Relaxed surfaces of V2O5 (Pnnm)

Miller indices refer to the conventional cell with roughly a = 9.0 Å, b = 4.4 Å, c = 9.1 Å. A slab's termination, or an adsorbate's site, needn't be the most stable one. Unless it was free, the lattice is the bulk crystal's, which may come from another functional.

A (101) slab (40 O and 16 V atoms), relaxed in r2SCAN:
56
Lattice="4.436 0 0 0 12.8086 0 0 0 26.9944" pbc="T T F"
O 1.398 1.614 7.231
O 0.82 8.018 7.231
O 3.27 0.041 8.368
O 3.228 3.198 8.449
O 3.384 6.445 8.368
O 3.426 9.602 8.449
V 2.358 1.594 8.47
V 4.296 7.998 8.47
O 1.263 4.922 8.985
V 2.847 4.858 8.992
O 0.955 11.326 8.985
V 3.807 11.262 8.992
O 1.33 1.581 9.902
O 0.888 7.985 9.902
O 3.279 4.873 10.708
O 3.375 11.277 10.708
O 3.589 1.53 11.448
O 3.065 7.935 11.448
V 0.721 1.63 11.601
V 1.497 8.034 11.601
O 1.025 3.442 11.761
O 1.193 9.846 11.761
O 0.971 6.247 11.894
O 1.247 12.651 11.894
V 0.03 4.842 11.971
V 2.188 11.247 11.971
O 3.641 4.755 13.418
O 3.013 11.159 13.418
O 0.795 1.672 13.576
O 1.423 8.077 13.576
V 4.406 1.585 15.024
V 2.248 7.989 15.024
O 3.465 0.181 15.101
O 3.189 6.585 15.101
O 3.411 2.986 15.234
O 3.243 9.39 15.234
V 3.715 4.797 15.394
V 2.939 11.202 15.394
O 0.847 4.897 15.546
O 1.371 11.301 15.546
O 1.157 1.555 16.286
O 1.061 7.959 16.286
O 3.106 4.847 17.092
O 3.548 11.251 17.092
O 3.173 1.506 18.01
V 1.589 1.57 18.002
O 3.481 7.91 18.01
V 0.629 7.974 18.002
O 1.208 3.23 18.545
V 2.078 4.834 18.524
O 1.01 9.634 18.545
V 0.14 11.238 18.524
O 1.166 6.387 18.626
O 1.052 12.791 18.626
O 3.038 4.813 19.763
O 3.616 11.218 19.763

A (111) slab (60 O and 24 V atoms), relaxed in r2SCAN with the first 30 atoms held:
84
Lattice="10.0703 0 0 1.9541 9.9089 0 0 0 26.9253" pbc="T T F"
O 3.747 4.985 11.569
O 8.278 4.924 11.709
O 9.601 9.81 11.865
O 7.491 8.196 12.317
O 2.341 8.186 12.352
V 10.07 2.057 12.542
O 6.336 3.179 12.47
V 5.035 2.097 12.56
O 1.342 3.13 12.572
V 7.701 4.333 13.054
V 8.792 9.265 13.106
O 8.728 2.805 13.311
O 0.387 0.642 13.39
O 5.537 0.661 13.359
O 3.734 2.764 13.417
O 6.336 5.544 13.508
O 9.683 7.667 13.535
O 1.342 5.503 13.614
O 4.533 7.648 13.567
V 3.233 8.952 13.82
V 2.369 3.975 13.871
O 8.728 5.179 14.353
V 5.035 6.211 14.365
V 10.07 6.252 14.383
O 3.734 5.129 14.455
O 2.579 0.112 14.609
O 7.729 0.123 14.573
O 2.424 8.407 15.061
O 1.793 3.385 15.216
O 6.324 3.323 15.356
O 1.733 3.557 7.112
O 6.371 3.391 7.455
O 10.162 6.347 8.062
O 9.805 1.411 8.253
V 2.08 3.514 8.635
V 6.945 3.502 8.913
O 8.314 4.576 8.911
O 3.399 4.658 8.888
O 2.607 1.793 9.06
O 7.441 1.802 9.443
V 9.692 5.667 9.383
V 8.989 0.964 9.517
O 10.814 4.24 9.538
O 6.398 9.226 9.74
O 11.332 9.135 9.804
O 5.72 4.296 9.901
O 8.273 7.09 9.887
O 3.228 7.075 9.974
V 3.409 0.705 10.165
V 4.353 5.454 10.188
O 10.704 6.619 10.737
O 5.687 6.757 10.679
V 1.886 7.762 10.733
V 7.002 7.799 10.671
O 4.585 1.791 10.92
O 9.79 1.793 10.88
O 2.396 0.229 11.299
O 7.674 8.079 15.627
O 5.485 6.517 16.006
O 10.351 6.515 16.045
V 8.185 0.546 16.192
O 4.384 1.551 16.247
O 9.437 1.689 16.188
V 3.069 0.509 16.254
V 5.718 2.854 16.737
V 6.661 7.604 16.76
O 1.797 1.218 17.038
O 6.843 1.233 16.952
O 4.35 4.012 17.024
O 10.762 9.082 17.121
O 5.626 8.991 17.185
O 9.327 4.069 17.387
V 11.151 7.344 17.408
V 10.448 2.642 17.543
O 2.629 6.507 17.483
O 7.464 6.515 17.865
O 1.756 3.732 18.015
O 6.672 3.65 18.037
V 3.125 4.807 18.012
V 7.991 4.794 18.29
O 10.336 6.897 18.673
O 9.979 1.962 18.863
O 3.699 4.917 19.471
O 8.337 4.752 19.814
